Relaxed structures from a DFT study of these cases:
- tris(acetylacetonato)ruthenium adsorbed on β-Si3N4(0001) with 6.0 OH and 6.0 NH per nm²
- the reaction O-H* + Ru(acac)3 → O-Ru(acac)2* + Hacac (Ru(acac)3 = tris(acetylacetonato)ruthenium) on β-Si3N4(0001) with 6.0 OH and 6.0 NH per nm²

They can include metastable forms and reference structures, such as a clean host or a free molecule. Learned potentials proposed many of the starting structures, and made any amorphous part.

A slab (C15H57N60O15RuSi45, net moment 1 μB), relaxed in r2SCAN+rVV10 with the first 60 atoms held:
193
Lattice="13.1581 0 0 -6.5791 11.3953 0 0 0 30" pbc="T T F"
H 10.907 0.976 6
H 6.859 1.361 6
H 1.971 1.461 6
H 4.328 4.775 6
H 0.28 5.159 6
H 8.55 5.26 6
H -2.251 8.573 6
H 6.859 8.958 6
H 1.971 9.058 6
H 4.546 1.866 6.36
H -0.657 2.727 6.36
H 9.268 3.005 6.359
H -2.033 5.664 6.36
H 5.922 6.525 6.36
H 2.69 6.803 6.359
H 4.546 9.463 6.36
H -0.657 10.323 6.36
H -3.89 10.602 6.359
N 8.772 0 7.197
Si 10.487 0.212 7.197
Si 7.731 1.378 7.197
Si 1.52 2.207 7.197
N -0.203 2.392 7.197
N 4.609 2.426 7.197
N 8.752 2.779 7.197
N 2.193 3.798 7.197
Si 3.908 4.011 7.197
Si 1.152 5.177 7.197
Si 8.099 6.006 7.197
N -1.97 6.225 7.197
N 6.376 6.19 7.197
N 2.173 6.577 7.197
N -4.386 7.597 7.197
Si -2.672 7.809 7.197
Si 7.731 8.975 7.197
Si 1.52 9.804 7.197
N -0.203 9.989 7.197
N 4.609 10.023 7.197
N -4.406 10.375 7.197
N 4.386 0 8.649
N 10.985 1.02 8.649
N 1.97 1.372 8.649
N 6.782 1.406 8.649
Si 5.059 1.591 8.649
Si -1.152 2.42 8.649
Si 9.251 3.586 8.649
N -2.193 3.798 8.649
N 4.406 4.818 8.649
N 0.203 5.205 8.649
N 8.549 5.171 8.649
Si -1.52 5.39 8.649
Si 5.427 6.218 8.649
Si 2.672 7.384 8.649
N 4.386 7.597 8.649
N -2.173 8.617 8.649
N 1.97 8.969 8.649
N 6.782 9.003 8.649
Si 5.059 9.188 8.649
Si -1.152 10.017 8.649
Si -3.908 11.183 8.649
N 8.774 0.007 10.116
Si 10.493 0.202 10.096
Si 7.737 1.393 10.099
Si 1.505 2.208 10.098
N -0.22 2.397 10.098
N 4.611 2.406 10.098
N 8.766 2.792 10.098
N 2.195 3.796 10.12
Si 3.915 3.994 10.1
Si 1.159 5.184 10.096
Si 8.08 6.007 10.095
N -1.964 6.211 10.103
N 6.355 6.194 10.101
N 2.181 6.589 10.101
N 8.768 7.595 10.119
Si -2.67 7.799 10.103
Si 7.738 8.987 10.095
Si 1.516 9.809 10.103
N -0.214 9.986 10.102
N 4.617 10.011 10.097
N -4.397 10.386 10.097
N 11.002 0.998 11.546
N 6.793 1.433 11.546
N 0.214 5.183 11.539
N 8.518 5.171 11.546
N 6.796 9.026 11.547
N 1.936 1.37 11.551
Si 5.072 1.579 11.562
Si -1.162 2.414 11.561
Si 9.243 3.602 11.561
N 4.415 4.789 11.553
Si -1.497 5.389 11.567
Si 5.404 6.203 11.563
Si 2.659 7.403 11.565
N -2.186 8.602 11.557
N 2.001 9.002 11.554
Si 5.072 9.182 11.557
Si -1.157 9.997 11.566
Si -3.912 11.199 11.557
N -2.197 11.388 11.65
N 10.961 3.803 11.668
N 4.385 7.598 11.655
N 2.129 6.533 12.926
N -0.139 9.999 12.928
Si 10.472 0.227 13.005
Si 7.715 1.355 13.015
Si 1.535 2.213 13.018
N -0.172 2.419 12.974
N 4.552 2.434 12.961
N 8.753 2.734 12.966
Si 3.888 4.023 13.024
Si 1.151 5.156 13.006
Si 8.11 6.014 13.004
N 6.406 6.218 12.969
N -2.006 6.251 12.978
Si -2.68 7.828 13.024
Si 7.731 8.954 13.006
Si 1.536 9.811 13.017
N 4.572 10.042 12.973
N -4.399 10.329 12.969
N 8.777 0.01 13.131
N 8.768 7.591 13.141
N 2.19 3.792 13.159
H 4.097 1.81 13.626
H 9.531 2.628 13.617
H -0.466 3.154 13.619
H -2.459 5.619 13.637
H 6.1 6.938 13.624
H 4.097 9.42 13.627
H -3.614 10.225 13.612
H 2.451 6.923 13.805
H -0.643 10.129 13.796
H 1.875 0.412 14.195
H 11.85 1.422 14.203
H 6.013 1.975 14.231
H 8.457 4.226 14.209
H 5.318 5.182 14.179
H 6.004 9.555 14.189
O 10.942 1.087 14.315
O 2.039 1.364 14.321
O 6.769 1.375 14.343
O 4.424 4.83 14.335
O 0.171 5.102 14.314
O 8.624 5.18 14.317
H -0.5 5.8 14.305
O -2.208 8.771 14.267
O 6.744 8.934 14.312
O 2.057 8.958 14.318
H -2.121 8.466 15.199
H 1.621 9.13 15.177
H 2.156 11.363 15.476
H 8.832 7.331 15.739
H 3.085 5.45 16.066
H -4.309 9.036 16.153
H 1.471 4.75 16.272
C 8.667 0.119 16.55
C -4.326 8.031 16.578
H 8.706 1.185 16.756
C 2.286 5.251 16.784
O 0.667 9.643 16.761
O -1.989 8.141 16.895
H 2.965 11.033 16.997
H 7.908 7.894 17.134
C 0.867 10.873 17.117
O 0.585 6.821 17.227
C 1.805 6.517 17.418
C -3.122 7.813 17.434
H 2.712 4.593 17.546
C 6.643 0.203 17.996
Ru -0.312 8.416 18.047
H 6.869 1.258 18.075
H 3.731 6.903 18.225
C 2.709 7.258 18.209
C -3.289 7.259 18.696
C -0.995 11.127 18.781
O -1.307 9.902 18.944
H 8.858 7.006 18.978
H 3.725 0.711 19.086
C 2.389 8.299 19.066
O 1.212 8.789 19.245
C 4.723 0.704 19.532
H 5.123 1.715 19.503
O -1.044 7.182 19.456
C -2.271 6.91 19.599
H 3.49 9.996 19.723
H 4.421 8.481 19.773
C 3.441 8.925 19.932
H 4.613 0.375 20.565
H -2.086 5.169 20.801
C -2.608 6.127 20.834
H 9.482 5.95 20.931
H 3.159 8.818 20.981
H -2.241 6.662 21.712

A slab (H36N60O9Si45), relaxed in r2SCAN+rVV10 with the first 60 atoms held:
150
Lattice="13.1581 0 0 -6.5791 11.3953 0 0 0 30" pbc="T T F"
H 10.907 0.976 6
H 6.859 1.361 6
H 1.971 1.461 6
H 4.328 4.775 6
H 0.28 5.159 6
H 8.55 5.26 6
H -2.251 8.573 6
H 6.859 8.958 6
H 1.971 9.058 6
H 4.546 1.866 6.36
H -0.657 2.727 6.36
H 9.268 3.005 6.359
H -2.033 5.664 6.36
H 5.922 6.525 6.36
H 2.69 6.803 6.359
H 4.546 9.463 6.36
H -0.657 10.323 6.36
H -3.89 10.602 6.359
N 8.772 0 7.197
Si 10.487 0.212 7.197
Si 7.731 1.378 7.197
Si 1.52 2.207 7.197
N -0.203 2.392 7.197
N 4.609 2.426 7.197
N 8.752 2.779 7.197
N 2.193 3.798 7.197
Si 3.908 4.011 7.197
Si 1.152 5.177 7.197
Si 8.099 6.006 7.197
N -1.97 6.225 7.197
N 6.376 6.19 7.197
N 2.173 6.577 7.197
N -4.386 7.597 7.197
Si -2.672 7.809 7.197
Si 7.731 8.975 7.197
Si 1.52 9.804 7.197
N -0.203 9.989 7.197
N 4.609 10.023 7.197
N -4.406 10.375 7.197
N 4.386 0 8.649
N 10.985 1.02 8.649
N 1.97 1.372 8.649
N 6.782 1.406 8.649
Si 5.059 1.591 8.649
Si -1.152 2.42 8.649
Si 9.251 3.586 8.649
N -2.193 3.798 8.649
N 4.406 4.818 8.649
N 0.203 5.205 8.649
N 8.549 5.171 8.649
Si -1.52 5.39 8.649
Si 5.427 6.218 8.649
Si 2.672 7.384 8.649
N 4.386 7.597 8.649
N -2.173 8.617 8.649
N 1.97 8.969 8.649
N 6.782 9.003 8.649
Si 5.059 9.188 8.649
Si -1.152 10.017 8.649
Si -3.908 11.183 8.649
N 8.771 0 10.121
Si 10.492 0.194 10.098
Si 7.743 1.394 10.098
Si 1.505 2.205 10.096
N -0.219 2.392 10.098
N 4.617 2.413 10.103
N 8.768 2.793 10.101
N 2.193 3.795 10.122
Si 3.912 4 10.099
Si 1.159 5.183 10.097
Si 8.09 6.008 10.1
N -1.957 6.215 10.099
N 6.36 6.189 10.099
N 2.18 6.586 10.099
N -4.389 7.599 10.113
Si -2.669 7.801 10.098
Si 7.737 8.987 10.101
Si 1.503 9.807 10.097
N -0.221 9.998 10.098
N 4.61 10.001 10.101
N -4.396 10.39 10.098
N 10.995 0.989 11.549
N 1.946 1.372 11.546
N 8.56 5.189 11.541
N -2.186 8.616 11.538
N 1.939 8.971 11.549
N 6.802 1.431 11.551
Si 5.084 1.588 11.562
Si -1.169 2.401 11.555
Si 9.252 3.613 11.564
N 4.399 4.803 11.558
N 0.221 5.2 11.554
Si -1.506 5.394 11.567
Si 5.43 6.204 11.569
Si 2.663 7.403 11.559
N 6.796 9.027 11.551
Si 5.078 9.176 11.566
Si -1.168 10.005 11.559
Si -3.913 11.191 11.563
N 4.386 0.007 11.664
N -2.183 3.796 11.66
N 4.381 7.589 11.662
N 6.452 6.191 12.922
N -1.977 6.289 12.931
Si 10.469 0.218 13.016
Si 7.738 1.364 13.017
Si 1.533 2.203 13.006
N -0.169 2.405 12.964
N 4.572 2.442 12.981
N 8.762 2.735 12.962
Si 3.896 4.016 13.002
Si 1.15 5.147 13
Si 8.141 6.017 13.02
N 2.17 6.525 12.971
Si -2.683 7.828 13.013
Si 7.72 8.945 13.028
Si 1.533 9.815 13.014
N -0.168 10.021 12.961
N 4.56 10.036 12.967
N -4.407 10.332 12.971
N -4.377 7.607 13.144
N 8.772 -0.001 13.153
N 2.196 3.785 13.155
H 4.077 1.81 13.611
H 9.514 2.681 13.647
H -0.493 3.12 13.612
H 2.957 6.441 13.612
H 4.113 9.413 13.639
H -3.63 10.222 13.623
H -0.481 10.722 13.632
H -1.993 5.754 13.79
H 5.995 6.459 13.785
H 1.888 0.427 14.23
H 11.859 1.379 14.229
H 6.016 1.966 14.204
H 1.843 8.022 14.206
O 10.94 1.079 14.322
O 6.75 1.338 14.317
O 2.053 1.383 14.322
H 8.38 4.263 14.299
O 4.377 4.932 14.289
O 0.131 5.111 14.3
O 8.617 5.2 14.347
O -2.233 8.698 14.322
H -1.304 8.971 14.269
O 2.041 8.967 14.315
O 6.763 8.954 14.345
H 6.032 9.584 14.259
H 0.541 4.808 15.114
H 4.121 4.594 15.151

A slab (C10H49N60O13RuSi45, net moment 1 μB), relaxed in r2SCAN+rVV10 with the first 60 atoms held:
178
Lattice="13.1581 0 0 -6.5791 11.3953 0 0 0 30" pbc="T T F"
H 10.907 0.976 6
H 6.859 1.361 6
H 1.971 1.461 6
H 4.328 4.775 6
H 0.28 5.159 6
H 8.55 5.26 6
H -2.251 8.573 6
H 6.859 8.958 6
H 1.971 9.058 6
H 4.546 1.866 6.36
H -0.657 2.727 6.36
H 9.268 3.005 6.359
H -2.033 5.664 6.36
H 5.922 6.525 6.36
H 2.69 6.803 6.359
H 4.546 9.463 6.36
H -0.657 10.323 6.36
H -3.89 10.602 6.359
N 8.772 0 7.197
Si 10.487 0.212 7.197
Si 7.731 1.378 7.197
Si 1.52 2.207 7.197
N -0.203 2.392 7.197
N 4.609 2.426 7.197
N 8.752 2.779 7.197
N 2.193 3.798 7.197
Si 3.908 4.011 7.197
Si 1.152 5.177 7.197
Si 8.099 6.006 7.197
N -1.97 6.225 7.197
N 6.376 6.19 7.197
N 2.173 6.577 7.197
N -4.386 7.597 7.197
Si -2.672 7.809 7.197
Si 7.731 8.975 7.197
Si 1.52 9.804 7.197
N -0.203 9.989 7.197
N 4.609 10.023 7.197
N -4.406 10.375 7.197
N 4.386 0 8.649
N 10.985 1.02 8.649
N 1.97 1.372 8.649
N 6.782 1.406 8.649
Si 5.059 1.591 8.649
Si -1.152 2.42 8.649
Si 9.251 3.586 8.649
N -2.193 3.798 8.649
N 4.406 4.818 8.649
N 0.203 5.205 8.649
N 8.549 5.171 8.649
Si -1.52 5.39 8.649
Si 5.427 6.218 8.649
Si 2.672 7.384 8.649
N 4.386 7.597 8.649
N -2.173 8.617 8.649
N 1.97 8.969 8.649
N 6.782 9.003 8.649
Si 5.059 9.188 8.649
Si -1.152 10.017 8.649
Si -3.908 11.183 8.649
N 8.772 0.001 10.124
Si 10.494 0.195 10.098
Si 7.742 1.394 10.098
Si 1.505 2.206 10.097
N -0.219 2.386 10.098
N 4.618 2.412 10.102
N 8.766 2.794 10.101
N 2.194 3.792 10.118
Si 3.911 3.998 10.099
Si 1.159 5.181 10.099
Si 8.09 6.008 10.101
N -1.963 6.214 10.099
N 6.361 6.19 10.1
N 2.179 6.587 10.096
N 8.768 7.6 10.117
Si -2.67 7.8 10.096
Si 7.737 8.988 10.102
Si 1.504 9.807 10.097
N -0.222 9.998 10.1
N 4.611 10.001 10.102
N -4.399 10.392 10.1
N 0.222 5.194 11.544
N 8.566 5.192 11.544
N -2.198 8.623 11.538
N 10.998 0.986 11.553
N 1.943 1.374 11.552
N 6.803 1.429 11.554
Si 5.083 1.594 11.564
Si -1.164 2.402 11.559
Si 9.258 3.616 11.559
N -2.182 3.793 11.65
N 4.398 4.8 11.552
Si -1.497 5.391 11.563
Si 5.423 6.198 11.567
Si 2.658 7.398 11.556
N 1.939 8.973 11.55
N 6.796 9.024 11.555
Si 5.076 9.169 11.563
Si -1.175 10.008 11.555
Si -3.917 11.196 11.566
N 4.383 0.011 11.668
N 4.377 7.587 11.658
N 6.448 6.181 12.918
N -1.977 6.285 12.925
Si 10.472 0.21 13.014
Si 7.741 1.366 13.016
Si 1.529 2.216 13.009
N -0.176 2.41 12.974
N 4.58 2.453 12.977
N 8.769 2.736 12.962
Si 3.893 4.026 13.01
Si 1.121 5.157 13.024
Si 8.137 6.011 13.026
N 2.154 6.533 12.96
Si -2.683 7.817 13.008
Si 7.718 8.942 13.032
Si 1.527 9.813 13.013
N -0.176 10.025 12.965
N 4.558 10.025 12.969
N -4.409 10.33 12.972
N 2.193 3.793 13.155
N -4.378 7.602 13.164
N 2.193 11.391 13.162
H 4.102 1.828 13.626
H 9.539 2.668 13.625
H -0.478 3.154 13.607
H 2.917 6.485 13.629
H 4.097 9.397 13.626
H -3.631 10.23 13.624
H -0.478 10.749 13.617
H -1.734 5.834 13.801
H 5.963 6.325 13.795
H 1.861 0.44 14.242
H 11.846 1.42 14.227
H 6.032 1.989 14.212
H 8.378 4.225 14.226
H 1.793 8.017 14.218
H -1.28 8.996 14.179
H 6.02 9.587 14.229
O 10.946 1.062 14.325
O 2.041 1.393 14.333
O 6.76 1.352 14.325
O 4.38 4.897 14.316
O 0.128 5.108 14.287
O -2.193 8.682 14.313
O 2.015 8.96 14.325
O 8.566 5.168 14.356
O 6.76 8.97 14.352
H 3.678 5.01 14.979
H 9.969 2.318 15.961
O 2.344 5.681 16.046
H 4.685 6.863 16.073
Ru 0.596 4.656 16.154
H 3.439 8.1 16.192
O -1.035 3.562 16.254
H 8.904 3.602 16.626
C -2.159 4.063 16.631
H -2.212 8.324 16.577
C 9.863 3.095 16.717
C 3.923 7.283 16.736
O -0.168 6.329 16.766
C -2.363 5.398 16.988
C 2.897 6.248 17.064
C -1.419 6.423 17.052
H 9.779 5.675 17.234
C -1.841 7.8 17.462
H 4.407 7.678 17.625
H 9.899 2.599 17.692
H -0.99 8.35 17.859
O 1.032 4.174 18.041
H -2.641 7.758 18.199
C 2.62 5.911 18.389
C 1.784 4.869 18.807
H 3.183 6.427 19.152
C 1.749 4.464 20.249
H 2.037 3.415 20.334
H 0.726 4.545 20.62
H 2.41 5.071 20.863

A slab (C15H57N60O15RuSi45, net moment 1 μB), relaxed in r2SCAN+rVV10 with the first 60 atoms held:
193
Lattice="13.1581 0 0 -6.5791 11.3953 0 0 0 30" pbc="T T F"
H 10.907 0.976 6
H 6.859 1.361 6
H 1.971 1.461 6
H 4.328 4.775 6
H 0.28 5.159 6
H 8.55 5.26 6
H -2.251 8.573 6
H 6.859 8.958 6
H 1.971 9.058 6
H 4.546 1.866 6.36
H -0.657 2.727 6.36
H 9.268 3.005 6.359
H -2.033 5.664 6.36
H 5.922 6.525 6.36
H 2.69 6.803 6.359
H 4.546 9.463 6.36
H -0.657 10.323 6.36
H -3.89 10.602 6.359
N 8.772 0 7.197
Si 10.487 0.212 7.197
Si 7.731 1.378 7.197
Si 1.52 2.207 7.197
N -0.203 2.392 7.197
N 4.609 2.426 7.197
N 8.752 2.779 7.197
N 2.193 3.798 7.197
Si 3.908 4.011 7.197
Si 1.152 5.177 7.197
Si 8.099 6.006 7.197
N -1.97 6.225 7.197
N 6.376 6.19 7.197
N 2.173 6.577 7.197
N -4.386 7.597 7.197
Si -2.672 7.809 7.197
Si 7.731 8.975 7.197
Si 1.52 9.804 7.197
N -0.203 9.989 7.197
N 4.609 10.023 7.197
N -4.406 10.375 7.197
N 4.386 0 8.649
N 10.985 1.02 8.649
N 1.97 1.372 8.649
N 6.782 1.406 8.649
Si 5.059 1.591 8.649
Si -1.152 2.42 8.649
Si 9.251 3.586 8.649
N -2.193 3.798 8.649
N 4.406 4.818 8.649
N 0.203 5.205 8.649
N 8.549 5.171 8.649
Si -1.52 5.39 8.649
Si 5.427 6.218 8.649
Si 2.672 7.384 8.649
N 4.386 7.597 8.649
N -2.173 8.617 8.649
N 1.97 8.969 8.649
N 6.782 9.003 8.649
Si 5.059 9.188 8.649
Si -1.152 10.017 8.649
Si -3.908 11.183 8.649
Si 10.486 0.199 10.096
Si 7.737 1.389 10.098
Si 1.511 2.214 10.1
N -0.218 2.394 10.103
N 4.614 2.412 10.098
N 8.761 2.791 10.098
N 2.194 3.807 10.115
Si 3.915 3.999 10.097
Si 1.163 5.194 10.092
Si 8.086 6.007 10.098
N -1.97 6.203 10.1
N 6.36 6.196 10.098
N 2.188 6.593 10.103
N -4.381 7.593 10.118
Si -2.663 7.795 10.099
Si 7.74 8.981 10.101
Si 1.501 9.804 10.099
N -0.224 9.993 10.101
N 4.62 10.01 10.102
N -4.398 10.388 10.1
N 2.186 11.392 10.114
N 10.955 1.014 11.538
N 1.984 1.402 11.547
N 4.429 4.793 11.548
N 0.215 5.234 11.543
N 6.796 1.438 11.551
Si 5.074 1.584 11.559
Si -1.163 2.392 11.57
Si 9.245 3.596 11.561
N 8.517 5.168 11.552
Si -1.51 5.374 11.556
Si 5.414 6.215 11.558
Si 2.668 7.409 11.567
N -2.151 8.581 11.552
N 1.936 8.97 11.552
N 6.805 8.978 11.554
Si 5.09 9.194 11.57
Si -1.167 10.002 11.566
Si -3.919 11.207 11.562
N 4.387 0 11.656
N 10.963 3.792 11.66
N 4.386 7.604 11.665
N -0.149 2.391 12.943
N 4.586 10.079 12.94
N -4.419 10.325 12.927
Si 10.463 0.228 13.008
Si 7.726 1.362 13.016
Si 1.536 2.205 13.023
N 4.566 2.438 12.976
N 8.759 2.737 12.979
Si 3.898 4.022 13.011
Si 1.173 5.139 12.976
Si 8.111 6.013 13.014
N -2.004 6.226 12.986
N 6.407 6.233 12.975
N 2.177 6.527 12.97
Si -2.687 7.825 13.021
Si 7.741 8.963 13.024
Si 1.541 9.814 13.018
N -0.169 10.015 12.972
N 8.758 0.004 13.134
N 2.204 3.799 13.123
N 8.779 7.582 13.144
H 4.095 1.812 13.627
H 9.543 2.629 13.623
H -2.534 5.612 13.61
H 2.94 6.443 13.642
H 6.102 6.958 13.623
H -0.475 10.734 13.627
H -0.588 2.746 13.787
H 4.439 9.493 13.754
H -3.905 10.565 13.766
H -0.686 5.726 14.01
H 5.292 5.244 14.144
H 5.999 1.964 14.199
H 8.462 4.21 14.19
H -1.286 8.991 14.215
O 10.873 1.112 14.311
O 6.739 1.343 14.322
O 2.06 1.39 14.334
O 4.392 4.898 14.301
O 0.11 5.17 14.253
O 8.615 5.164 14.319
H 1.844 8.034 14.265
O -2.193 8.657 14.332
O 2.028 8.985 14.339
O 6.815 8.958 14.368
H 11.779 0.961 14.65
H 6.65 9.854 14.74
H 1.352 0.95 14.848
O -0.045 0.094 15.545
O -0.593 2.957 16.149
H -3.749 6.979 16.15
H 3.685 1.945 16.221
H 4.528 3.487 16.235
O 1.97 3.93 16.198
Ru 0.21 4.844 16.349
O -1.549 5.796 16.365
O 1.187 6.557 16.55
C 12.536 0.003 16.673
H 5.303 9.368 16.731
C 3.921 2.813 16.842
H 10.104 3.711 16.832
C -1.735 6.968 16.841
C 11.755 2.396 16.98
C -3.168 7.376 16.982
C 0.66 7.625 17.036
H -3.278 8.457 17.024
H 2.601 8.502 16.957
H 1.287 9.683 17.123
C 2.638 3.502 17.194
C -0.706 7.841 17.215
C 11.825 1.039 17.308
H 6.943 9.61 17.291
C 5.939 10.037 17.319
C 1.638 8.695 17.422
C 10.679 3.221 17.621
H -0.999 8.815 17.585
H 4.475 2.495 17.722
H -3.567 6.939 17.903
H 11.188 0.729 18.127
H 10.015 2.607 18.226
H -2.047 4.016 18.229
O 0.142 4.696 18.316
H 5.572 10.06 18.343
C 2.258 3.618 18.541
H 1.76 8.689 18.509
C 1.086 4.193 19.025
H 2.938 3.209 19.275
C 0.821 4.242 20.501
H -0.083 3.673 20.727
H 0.633 5.275 20.802
H 1.65 3.841 21.079
